Relaxed structures from a DFT study of one Ru atom on free-standing monolayer h-BN with a four-atom hole (one N and its three neighbours) whose 6 rim atoms each carry one H

They can include metastable forms and reference structures, such as a clean host or a free molecule. Learned potentials proposed many of the starting structures, and made any amorphous part.

A slab (B33H6N35Ru), relaxed in r2SCAN+rVV10:
75
Lattice="14.9964 0 0 -7.4982 12.9873 0 0 0 14" pbc="T T F"
H 1.287 1.35 5.622
H 13.694 1.263 5.978
N 1.265 2.3 5.957
N -1.272 2.247 6.199
B -0.005 2.944 6.197
B 2.524 2.912 6.34
N 3.747 2.159 6.516
N 2.513 4.343 6.533
N 0.002 4.362 6.492
B 5.002 2.879 6.643
B 12.488 2.884 6.605
B 1.263 5.068 6.568
B 3.762 0.714 6.673
B 6.259 0.712 6.691
N 6.254 2.158 6.708
N -2.497 4.325 6.707
N 5.007 4.323 6.714
B -1.254 5.059 6.654
B 3.761 5.051 6.695
N 1.257 6.495 6.704
B 0.004 7.211 6.75
N -2.485 12.977 6.669
N 0.009 12.978 6.742
B 8.755 0.71 6.824
N 8.758 2.154 6.836
B 7.505 2.877 6.798
B 11.251 5.042 6.841
N -1.247 6.49 6.756
N 3.755 6.486 6.817
B -2.496 7.205 6.843
B 2.506 7.209 6.802
N -2.49 8.642 6.845
N 0.004 8.649 6.791
B -1.244 9.369 6.8
B 1.252 9.369 6.837
N -3.716 10.796 6.827
N -1.237 10.811 6.766
N 1.251 10.81 6.841
H 7.961 11.289 6.768
B -2.482 11.532 6.755
B 0.008 11.534 6.774
N 11.273 2.141 6.855
B 10.013 2.869 6.853
N 7.504 4.319 6.856
N 10.006 4.315 6.861
B 6.255 5.042 6.851
B 8.753 5.041 6.907
N -3.743 6.481 6.904
N 2.498 8.644 6.886
B -3.739 9.359 6.89
N -6.178 10.783 6.906
B -4.957 11.513 6.865
N -4.93 12.938 6.856
N 2.498 12.973 6.94
N 6.252 6.482 6.98
N 8.75 6.484 6.992
B 5 7.202 6.965
B 10.003 7.202 6.982
N -4.99 8.641 7.003
B 2.492 11.529 6.966
H 1.721 0.427 7.133
B 11.241 0.704 7.093
B 7.499 7.211 7.069
N 4.987 8.635 7.115
B 3.738 9.358 7.05
B 8.752 9.364 7.055
N 3.721 10.796 7.126
N 7.493 8.656 7.214
B 6.22 9.345 7.376
B 4.924 11.5 7.487
N 4.895 12.933 7.491
H 13.218 0.446 7.802
N 6.099 10.726 7.763
H 6.891 11.188 8.179
Ru 0.21 2.259 8.378

A slab (B33H6N35Ru), relaxed in r2SCAN+rVV10:
75
Lattice="14.9964 0 0 -7.4982 12.9873 0 0 0 14" pbc="T T F"
H 1.215 1.529 5.219
H 8.276 10.913 5.227
H 13.693 1.338 5.737
N 1.224 2.393 5.731
N -1.294 2.308 6.011
B -0.039 3 6.053
N 8.782 10.729 6.09
B 2.477 2.941 6.187
H 1.621 0.403 6.372
N 3.704 2.164 6.35
B -4.978 11.487 6.393
N -4.982 12.913 6.394
B 3.724 0.718 6.459
B 4.961 2.88 6.539
B 12.47 2.902 6.46
N -0.028 4.373 6.483
N 2.476 4.35 6.51
N 6.215 2.159 6.635
N 4.969 4.323 6.628
N 12.472 4.337 6.647
B 1.226 5.074 6.587
B 8.719 9.327 6.598
N -3.754 10.792 6.639
N -2.529 12.983 6.608
B 6.223 0.716 6.666
N 11.249 2.149 6.704
B 7.473 2.876 6.708
B 9.988 2.87 6.736
N 7.471 4.319 6.724
N 9.976 4.317 6.739
B 6.221 5.042 6.725
B -1.278 5.065 6.654
B 3.724 5.056 6.658
B -3.765 9.357 6.742
B -2.519 11.538 6.705
B 8.726 0.713 6.802
N 8.728 2.157 6.757
B 8.723 5.037 6.757
B 11.223 5.043 6.76
N -1.275 6.496 6.813
N 1.226 6.501 6.781
N 3.724 6.491 6.801
N 6.222 6.484 6.809
N 8.721 6.481 6.787
N 11.222 6.485 6.838
B -2.525 7.207 6.845
B -0.025 7.218 6.838
B 2.476 7.216 6.847
B 7.469 7.207 6.804
B 9.971 7.197 6.816
N -2.523 8.649 6.845
N 9.973 8.641 6.751
N 7.469 8.656 6.791
N -1.274 10.821 6.826
B -0.022 11.542 6.844
N -0.027 12.983 6.769
B 4.974 7.213 6.855
N -0.026 8.658 6.9
N 2.473 8.653 6.944
B -1.274 9.377 6.864
B 1.226 9.378 6.933
N 1.224 10.821 6.929
N 2.474 12.983 6.908
B 11.228 0.716 6.956
N 4.974 8.649 6.966
B 3.724 9.372 7.008
B 6.224 9.386 7.038
B 2.479 11.539 6.98
N 3.72 10.81 7.076
B 4.979 11.514 7.26
N 4.91 12.957 7.273
H 13.261 0.49 7.428
N 6.213 10.781 7.357
Ru 7.868 11.82 7.533
H -6.27 11.415 8.781

A slab (B33H6N35Ru), relaxed in r2SCAN+rVV10:
75
Lattice="14.9964 0 0 -7.4982 12.9873 0 0 0 14" pbc="T T F"
H 1.233 1.439 5.414
H 13.68 1.327 5.833
N 1.223 2.37 5.794
N -1.292 2.302 6.085
B -0.037 2.998 6.068
B 2.481 2.966 6.166
N 3.716 2.213 6.325
N -0.03 4.398 6.404
N 2.476 4.388 6.413
N 4.982 0.04 6.512
B 3.73 0.772 6.487
B 6.229 0.759 6.545
B 4.97 2.926 6.474
B 12.471 2.925 6.484
B 1.224 5.105 6.474
N 7.476 0.034 6.624
N 6.223 2.203 6.552
N 4.973 4.368 6.569
N 12.471 4.365 6.615
B -1.279 5.094 6.571
B 3.723 5.092 6.573
N 1.221 6.535 6.631
H 7.889 11.33 6.584
B -2.509 11.587 6.619
N 2.53 0.029 6.673
B 8.725 0.752 6.708
N 8.728 2.195 6.706
N 11.247 2.18 6.729
B 7.475 2.918 6.656
B 9.986 2.909 6.726
N 7.471 4.36 6.721
N 9.975 4.355 6.743
B 6.22 5.082 6.719
B 11.224 5.079 6.74
N -1.277 6.529 6.688
N 3.717 6.525 6.722
B 2.468 7.248 6.723
B -0.029 7.251 6.681
N -0.028 8.691 6.722
B -1.275 9.411 6.72
N -6.236 10.833 6.681
N -3.753 10.852 6.65
N -1.271 10.857 6.668
B -5.005 11.587 6.729
B -0.024 11.578 6.676
N 9.965 0.029 6.842
B 8.721 5.078 6.785
N 11.222 6.519 6.813
B -2.524 7.245 6.766
N -2.514 8.682 6.772
N 2.461 8.685 6.817
N 9.965 8.673 6.84
B -3.764 9.402 6.805
B 1.217 9.411 6.765
N 1.217 10.854 6.762
H 1.69 0.537 6.891
N 6.213 6.519 6.869
N 8.713 6.521 6.879
B 4.961 7.238 6.87
B 9.969 7.229 6.87
B 2.46 11.572 6.882
B 11.213 0.748 6.974
B 7.458 7.247 6.958
N 4.944 8.669 7.037
B 3.7 9.397 6.976
B 8.7 9.406 6.976
N 7.44 8.685 7.114
N 3.687 10.837 7.05
B 6.178 9.375 7.283
B 4.897 11.542 7.388
N 4.87 12.977 7.376
H 13.203 0.5 7.621
N 6.07 10.764 7.66
H 6.878 11.21 8.066
Ru -5.004 10.259 8.586

A slab (B33H6N35Ru), relaxed in r2SCAN+rVV10:
75
Lattice="14.9964 0 0 -7.4982 12.9873 0 0 0 14" pbc="T T F"
H 1.26 1.649 5.571
N 1.242 2.377 6.273
H 13.681 1.314 6.42
N -1.284 2.273 6.727
H 1.658 0.32 6.753
B -0.012 2.966 6.765
N 3.743 2.15 6.94
B 2.479 2.907 6.895
H 7.964 11.221 6.881
N -4.935 12.891 6.948
B 3.762 0.702 7.009
B 4.988 2.871 7.148
N 2.497 4.346 7.149
N -0.006 4.368 7.134
N -6.179 10.736 7.104
B -4.961 11.472 7.128
N 6.242 2.15 7.247
B 12.486 2.888 7.17
B 1.251 5.068 7.224
N -2.495 12.968 7.196
B 6.249 0.706 7.269
N 4.993 4.314 7.267
N 12.494 4.322 7.343
B 3.743 5.043 7.291
B -1.253 5.053 7.321
N -3.725 10.783 7.341
B -2.491 11.525 7.326
B 8.746 0.705 7.443
N 8.748 2.148 7.415
N 11.265 2.139 7.405
B 7.494 2.869 7.354
B 10.005 2.863 7.422
N 7.493 4.311 7.4
N 9.997 4.309 7.439
B 6.241 5.032 7.398
N 1.247 6.495 7.405
N 3.745 6.481 7.442
B 8.747 9.344 7.429
N -1.248 10.809 7.44
N -0.003 12.973 7.385
B 8.744 5.031 7.46
B 11.247 5.033 7.459
N -1.252 6.486 7.47
N 6.243 6.474 7.521
N 8.742 6.475 7.525
N 11.246 6.473 7.54
B -2.5 7.196 7.524
B -0.003 7.207 7.471
B 2.497 7.205 7.476
B 4.992 7.197 7.541
B 9.996 7.191 7.547
N -2.496 8.637 7.523
N -0.004 8.647 7.524
N 10.001 8.63 7.516
B -3.743 9.348 7.464
B -1.251 9.366 7.501
B 1.244 9.367 7.55
N 1.241 10.809 7.541
B -0.002 11.531 7.453
B 11.242 0.706 7.643
B 7.491 7.201 7.567
N 2.49 8.642 7.574
N 7.491 8.651 7.635
B 2.486 11.529 7.616
N 2.491 12.973 7.562
N 4.986 8.633 7.677
B 3.735 9.357 7.672
N 3.72 10.796 7.736
B 6.232 9.35 7.826
B 4.947 11.507 7.979
N 4.918 12.939 7.979
H 13.277 0.448 8.161
N 6.148 10.747 8.152
Ru 1.059 1.691 8.297
H 6.985 11.233 8.429

A slab (B33H6N35Ru), relaxed in r2SCAN+rVV10:
75
Lattice="14.9964 0 0 -7.4982 12.9873 0 0 0 14" pbc="T T F"
H 13.538 1.744 5.327
H 1.298 1.49 5.778
N -1.363 2.475 6.019
N 1.212 2.284 6.397
B -0.062 3.001 6.496
B 2.492 2.896 6.815
B 12.487 2.928 6.81
N 3.73 2.146 6.932
B 3.761 0.691 7.027
N -0.01 4.364 6.983
H 7.99 11.281 6.996
B 6.266 0.702 7.117
N 6.251 2.148 7.121
N 11.283 2.141 7.079
B 4.991 2.865 7.079
N 2.496 4.317 7.064
B 1.245 5.049 7.122
N -4.924 12.899 7.08
N -2.475 12.965 7.094
H 1.674 0.361 7.213
B 8.771 0.707 7.2
N 8.765 2.15 7.189
B 7.505 2.869 7.193
B 10.019 2.869 7.174
N -2.494 4.332 7.173
N 4.998 4.308 7.187
B 3.749 5.031 7.211
B -1.25 5.063 7.174
N -6.167 10.754 7.183
B -4.943 11.483 7.169
B -2.469 11.521 7.21
N 0.024 12.972 7.174
N 7.503 4.311 7.273
N 10.007 4.311 7.26
B 6.251 5.03 7.307
B 8.754 5.033 7.332
B 11.258 5.036 7.319
N 1.259 6.481 7.305
N -3.699 10.777 7.258
N -1.22 10.806 7.279
N 1.273 10.812 7.34
B 0.024 11.53 7.257
N 2.53 12.979 7.303
B 11.271 0.727 7.388
N -3.738 6.473 7.444
N -1.239 6.489 7.356
N 3.754 6.47 7.351
N 8.752 6.474 7.449
B -2.487 7.198 7.42
B 0.012 7.205 7.353
B 2.508 7.198 7.368
N -2.476 8.636 7.412
N 0.019 8.647 7.38
N 2.512 8.642 7.43
B -3.726 9.347 7.381
B -1.231 9.364 7.36
B 1.267 9.368 7.385
B 8.758 9.353 7.44
B 2.518 11.535 7.4
N 6.253 6.47 7.452
B 5.001 7.19 7.465
B 7.502 7.202 7.518
B 10.009 7.193 7.474
N -4.982 8.632 7.47
B 3.757 9.362 7.538
Ru -0.554 1.106 7.571
N 4.997 8.629 7.604
N 7.5 8.65 7.633
N 3.756 10.813 7.558
B 6.237 9.346 7.81
N 12.472 0.007 7.859
B 4.971 11.523 7.881
N 6.132 10.743 8.161
H 6.961 11.236 8.459
H 12.975 0.486 8.673

A slab (B33H6N35Ru), relaxed in r2SCAN+rVV10:
75
Lattice="14.9964 0 0 -7.4982 12.9873 0 0 0 14" pbc="T T F"
H 1.359 1.887 5.215
N 1.291 2.338 6.124
H 13.697 1.302 6.229
N -1.228 2.225 6.639
B 0.019 2.955 6.598
B 2.555 2.913 6.704
N 3.766 2.151 6.869
N 0.023 4.335 6.993
N 2.526 4.322 6.989
B 3.747 0.699 7.076
B 6.263 0.696 7.149
N 6.269 2.143 7.14
B 5.019 2.865 7.051
B 12.522 2.859 7.086
B 1.274 5.046 7.065
H 7.957 11.244 7.078
N -2.485 12.968 7.125
B 7.522 2.859 7.244
N -2.472 4.297 7.217
N 5.023 4.308 7.154
B -1.228 5.032 7.178
B 3.775 5.032 7.166
N 1.267 6.472 7.236
N 0.016 12.962 7.23
B 8.765 0.69 7.302
N 8.776 2.135 7.293
N 11.299 2.118 7.308
B 10.035 2.848 7.313
N 7.521 4.302 7.302
N 10.025 4.295 7.332
B 6.271 5.026 7.302
B 11.272 5.019 7.338
N -1.233 6.468 7.296
N 3.765 6.464 7.317
B 0.014 7.191 7.291
B 2.515 7.187 7.324
N 0.01 8.631 7.332
B -1.239 9.357 7.332
N -6.179 10.77 7.307
N -3.723 10.801 7.329
N -1.236 10.799 7.286
B -4.968 11.545 7.303
B -2.484 11.526 7.252
B 0.011 11.518 7.285
N -4.975 12.979 7.274
B 8.771 5.023 7.368
N -3.728 6.461 7.41
N 6.266 6.464 7.444
B -2.483 7.19 7.369
B 5.012 7.181 7.449
N -2.485 8.632 7.372
N 2.504 8.622 7.413
B -3.735 9.36 7.397
B 1.257 9.35 7.37
N 1.255 10.792 7.363
N 2.508 12.954 7.429
Ru 0.786 0.904 7.454
N 8.765 6.466 7.458
B 7.513 7.194 7.525
B 10.018 7.187 7.469
N -4.981 8.628 7.49
B 8.762 9.353 7.498
B 2.498 11.509 7.472
B 11.259 0.68 7.553
N 4.996 8.613 7.6
B 3.745 9.336 7.557
N 3.726 10.774 7.629
N 7.504 8.639 7.655
B 6.233 9.326 7.828
B 4.939 11.481 7.947
N 4.914 12.912 7.936
H 13.278 0.416 8.133
N 6.118 10.709 8.201
H 6.934 11.177 8.561
H 0.647 1.723 8.785

A slab (B33H6N35Ru), relaxed in r2SCAN+rVV10:
75
Lattice="14.9964 0 0 -7.4982 12.9873 0 0 0 14" pbc="T T F"
H 1.424 1.502 5.327
H 13.746 1.335 5.55
N -1.263 2.301 5.842
N 1.265 2.179 6.14
B -0.007 2.919 6.117
B 12.472 2.912 6.19
N 11.238 2.167 6.369
N -0.014 4.328 6.433
N 12.471 4.345 6.389
Ru -6.271 12.915 6.436
N 7.473 0 6.541
B 8.722 0.723 6.517
N 8.727 2.171 6.545
B 9.982 2.89 6.479
N 9.974 4.337 6.543
B -1.271 5.053 6.45
B 11.223 5.061 6.526
N 2.466 12.986 6.525
B 11.217 0.726 6.565
B 2.49 2.861 6.605
B 1.231 5.039 6.586
N -1.272 6.491 6.552
N 1.228 6.479 6.642
N 11.222 6.502 6.636
B -2.52 7.216 6.615
B -0.02 7.206 6.595
N -0.021 8.648 6.597
B -1.267 9.374 6.624
B 1.225 9.371 6.62
N -1.262 10.816 6.622
N 1.217 10.814 6.57
B -0.022 11.542 6.561
B 2.458 11.54 6.609
B 6.229 0.72 6.666
N 6.227 2.165 6.729
B 7.478 2.889 6.66
N 2.475 4.306 6.685
N 7.478 4.334 6.72
B 8.728 5.059 6.686
B 2.473 7.201 6.725
N 2.468 8.641 6.704
N -2.517 8.657 6.674
N 3.683 10.802 6.738
B 4.971 2.876 6.815
N 4.976 4.322 6.801
B 3.723 5.038 6.787
B 6.229 5.053 6.798
N 3.722 6.48 6.812
N 8.728 6.505 6.805
B 9.979 7.226 6.778
B 3.712 9.365 6.78
H 6.97 11.361 6.82
B -2.49 11.538 6.807
B 4.914 11.528 6.842
N -2.501 12.981 6.812
N 4.894 12.952 6.832
N 3.71 2.145 6.913
N 6.231 6.5 6.872
B 4.971 7.209 6.873
B 7.483 7.233 6.916
N 4.966 8.648 6.899
N 9.988 8.668 6.925
B -3.75 9.385 6.861
N 6.13 10.803 6.94
H 13.268 0.428 7.023
B 6.213 9.385 6.979
N -3.715 10.814 7
N 7.49 8.684 7.068
B 3.791 0.708 7.181
B 8.759 9.381 7.182
B -4.868 11.54 7.496
N -6.123 10.793 7.604
N -4.67 12.928 7.974
H 8.15 11.113 8.233
H 2.249 0.388 8.673

A slab (B33H6N35Ru), relaxed in r2SCAN+rVV10:
75
Lattice="14.9964 0 0 -7.4982 12.9873 0 0 0 14" pbc="T T F"
H 13.732 1.317 5.578
Ru 8.42 11.221 5.694
H 1.248 1.266 5.833
N -1.266 2.287 5.851
N 1.247 2.259 6.016
B -0.007 2.948 6.018
B 12.478 2.914 6.174
N -0.01 4.367 6.258
N 12.48 4.352 6.315
B -1.264 5.074 6.319
N 11.243 2.174 6.367
B 2.487 2.899 6.351
B 9.988 2.899 6.43
N 2.489 4.343 6.433
B 1.242 5.07 6.378
B 11.233 5.066 6.448
N -1.261 6.509 6.413
B -0.01 7.227 6.44
N 7.479 0.011 6.453
N 9.97 0.011 6.484
B 6.232 0.731 6.532
B 8.726 0.735 6.45
N 8.733 2.179 6.472
B 7.482 2.899 6.535
N 9.982 4.343 6.472
N 1.241 6.508 6.452
N 11.237 6.503 6.542
B -2.509 7.223 6.507
B 2.488 7.223 6.543
N -0.009 8.667 6.464
B -1.257 9.386 6.513
B 1.237 9.388 6.492
N -1.257 10.829 6.515
N 1.228 10.831 6.471
B -0.017 11.554 6.467
B 2.467 11.555 6.534
N 4.993 0.006 6.645
B 11.215 0.74 6.575
N 3.717 2.162 6.587
N 6.23 2.175 6.555
B 4.974 2.891 6.572
N 4.983 4.337 6.58
N 7.484 4.342 6.593
B 3.735 5.061 6.553
B 6.234 5.063 6.639
B 8.734 5.066 6.592
N 3.737 6.503 6.611
N -2.499 8.66 6.576
N 2.485 8.664 6.556
N 6.237 6.506 6.745
N 8.736 6.506 6.72
B 4.984 7.222 6.725
B 9.993 7.225 6.692
B 3.727 9.382 6.67
N 3.701 10.822 6.657
B -2.498 11.546 6.663
B 3.755 0.73 6.819
B 7.489 7.232 6.841
N -4.985 8.652 6.831
N 4.979 8.664 6.798
B -3.737 9.371 6.755
N -3.715 10.809 6.847
B 4.915 11.547 6.873
N 4.885 12.971 6.904
N 7.487 8.671 7.049
B 6.224 9.378 6.984
N 6.132 10.816 7.048
H 13.229 0.48 7.13
B 8.775 9.387 7.09
B -4.926 11.515 7.219
H 6.943 11.39 7.252
N -4.889 12.962 7.261
H 1.795 0.482 7.568
N -6.061 10.722 7.715
H 8.3 11.068 8.422

A slab (B33H6N35Ru), relaxed in r2SCAN+rVV10:
75
Lattice="14.9964 0 0 -7.4982 12.9873 0 0 0 14" pbc="T T F"
H 1.23 1.456 5.476
N 1.225 2.355 5.927
H 13.681 1.31 5.956
N -1.289 2.28 6.226
B -0.034 2.976 6.225
B 2.486 2.943 6.313
N 3.717 2.191 6.456
N 4.992 0 6.582
B 3.733 0.746 6.623
B 4.972 2.894 6.628
B 12.475 2.895 6.644
N -0.024 4.365 6.598
N 2.482 4.358 6.594
H 7.898 11.235 6.585
B 6.241 0.724 6.69
N 6.227 2.168 6.707
N 4.98 4.334 6.741
B 1.23 5.073 6.673
N -4.987 12.942 6.687
B 7.479 2.882 6.822
N 12.476 4.332 6.8
B -1.273 5.06 6.771
B 3.73 5.059 6.758
N 1.228 6.499 6.847
N -3.758 10.789 6.78
N 8.76 10.759 6.786
B -5.018 11.502 6.792
B -2.503 11.537 6.815
N -0.015 12.983 6.792
H 1.658 0.457 6.877
B 8.731 0.714 6.876
N 11.252 2.146 6.883
N 8.733 2.158 6.872
B 9.991 2.872 6.892
N 7.478 4.323 6.892
N 9.981 4.318 6.918
B 6.227 5.047 6.892
B 11.229 5.043 6.926
N -1.271 6.493 6.901
N 3.726 6.491 6.919
B -0.022 7.215 6.898
B 2.476 7.213 6.931
N -0.021 8.653 6.936
B -3.77 9.353 6.934
B -1.267 9.374 6.914
N -1.253 10.81 6.853
B -0.016 11.536 6.857
B 8.728 5.041 6.958
N 6.223 6.484 7.042
N 8.723 6.484 7.05
N 11.227 6.483 7.005
B -2.52 7.207 6.964
B 4.972 7.204 7.049
N -2.518 8.647 6.952
N 2.471 8.649 7.022
N 9.975 8.641 7.046
B 1.226 9.374 6.971
B 8.715 9.356 7.033
N 1.228 10.816 6.953
N 2.475 12.98 7.009
B 11.221 0.714 7.125
B 7.47 7.208 7.116
B 9.976 7.201 7.053
B 2.469 11.536 7.059
N 4.961 8.637 7.201
N 7.463 8.653 7.233
B 3.712 9.363 7.157
N 3.699 10.803 7.219
B 6.199 9.348 7.409
B 4.914 11.512 7.523
N 4.886 12.946 7.507
H 13.222 0.469 7.739
N 6.097 10.74 7.766
H 6.922 11.203 8.11
Ru -3.685 12.432 8.524

A slab (B33H6N35Ru), relaxed in r2SCAN+rVV10:
75
Lattice="14.9964 0 0 -7.4982 12.9873 0 0 0 14" pbc="T T F"
H 1.462 1.738 5.331
H 13.704 1.49 5.769
N 1.368 2.47 6.022
N -1.206 2.276 6.398
B 0.067 2.993 6.502
B 2.515 2.92 6.814
B 12.51 2.885 6.819
N 11.271 2.135 6.934
B 11.24 0.679 7.024
N 0.015 4.354 6.997
H 7.011 11.269 6.984
B 8.734 0.692 7.125
N 3.718 2.131 7.082
N 8.75 2.138 7.127
B 10.011 2.855 7.084
N 12.506 4.306 7.075
B -1.24 5.039 7.137
N 4.928 12.887 7.067
N 2.48 12.955 7.099
H 13.326 0.351 7.197
B 6.23 0.697 7.208
N 6.236 2.139 7.195
B 4.982 2.858 7.179
B 7.496 2.859 7.2
N 2.499 4.322 7.183
N 10.003 4.297 7.195
B 11.253 5.02 7.222
B 1.255 5.053 7.188
N 6.172 10.742 7.174
B 2.474 11.51 7.217
B 4.948 11.471 7.162
N -0.02 12.962 7.184
N 4.994 4.301 7.266
N 7.498 4.3 7.279
B 3.744 5.026 7.329
B 6.247 5.023 7.338
B 8.751 5.02 7.314
N -1.254 6.47 7.323
N 1.225 10.795 7.292
N 3.704 10.767 7.261
B -0.019 11.519 7.27
N -2.526 12.969 7.31
B 3.729 0.717 7.391
N 1.244 6.478 7.374
N 11.248 6.459 7.363
B -2.503 7.187 7.383
B -0.007 7.194 7.372
B 2.492 7.188 7.435
N -2.507 8.631 7.446
N -0.014 8.636 7.399
N 2.481 8.626 7.426
B 3.731 9.337 7.389
B 6.243 9.343 7.438
B -1.262 9.357 7.402
B 1.235 9.354 7.376
N -1.268 10.802 7.354
B -2.514 11.525 7.41
N 3.743 6.463 7.455
N 6.249 6.464 7.454
N 8.749 6.46 7.458
B 4.993 7.182 7.481
B 7.5 7.191 7.523
B 10 7.18 7.474
N 4.987 8.621 7.474
B -3.752 9.351 7.549
Ru 0.555 1.088 7.563
N 7.501 8.64 7.634
N 10.004 8.618 7.611
N -3.751 10.802 7.565
B 8.764 9.336 7.812
B -4.967 11.513 7.882
N -4.972 12.984 7.858
N -6.13 10.734 8.159
H 8.036 11.228 8.453
H 2.018 0.475 8.669

A slab (B33H6N35), relaxed in r2SCAN+rVV10:
74
Lattice="14.9964 0 0 -7.4982 12.9873 0 0 0 14" pbc="T T F"
H 1.231 1.436 5.719
H 13.677 1.33 6.114
N 1.222 2.365 6.105
N -1.295 2.306 6.365
B -0.039 2.999 6.363
B 2.478 2.96 6.485
N 3.709 2.204 6.654
N -0.032 4.399 6.696
N 2.475 4.385 6.721
N 4.978 0.034 6.84
B 3.727 0.76 6.815
B 4.964 2.922 6.791
B 12.467 2.929 6.76
B 1.223 5.105 6.77
H 7.924 11.315 6.831
N 7.473 0.034 6.924
B 6.225 0.756 6.86
N 6.219 2.201 6.863
B 7.471 2.919 6.95
N 4.971 4.366 6.871
N 12.468 4.369 6.89
B -1.282 5.097 6.852
B 3.722 5.092 6.872
N 1.221 6.536 6.918
B -2.517 11.577 6.937
B 8.721 0.753 6.996
N 8.725 2.197 6.992
N 11.243 2.184 7.003
B 9.983 2.912 7.003
N 7.47 4.362 7.003
N 9.972 4.358 7.015
B 6.219 5.084 7.003
B 11.221 5.083 7.011
N -1.28 6.532 6.965
N 3.719 6.528 7.004
B -2.528 7.247 7.038
B 2.469 7.25 7.004
B -0.03 7.253 6.963
N -2.525 8.686 7.041
N -0.031 8.693 7.005
B -1.279 9.413 7.004
B 1.216 9.412 7.046
N -6.215 10.823 7.013
N -3.753 10.841 7
N -1.272 10.856 6.965
N 1.216 10.855 7.044
B -4.995 11.559 6.999
B -0.027 11.578 6.969
N -4.968 12.983 6.985
N 9.963 0.031 7.118
B 8.72 5.082 7.056
N 6.217 6.524 7.135
N 8.716 6.526 7.143
N 11.22 6.524 7.082
B 4.964 7.243 7.135
B 9.97 7.243 7.145
N 2.462 8.687 7.091
B -3.772 9.404 7.066
H 1.675 0.492 7.166
B 11.21 0.751 7.247
B 7.464 7.252 7.214
N 9.972 8.684 7.163
B 3.703 9.401 7.237
B 8.717 9.405 7.186
B 2.458 11.574 7.156
N 4.953 8.677 7.285
N 7.459 8.698 7.349
N 3.688 10.84 7.311
B 6.189 9.387 7.519
B 4.897 11.547 7.642
N 4.869 12.981 7.64
H 13.201 0.503 7.889
N 6.077 10.772 7.897
H 6.887 11.228 8.281
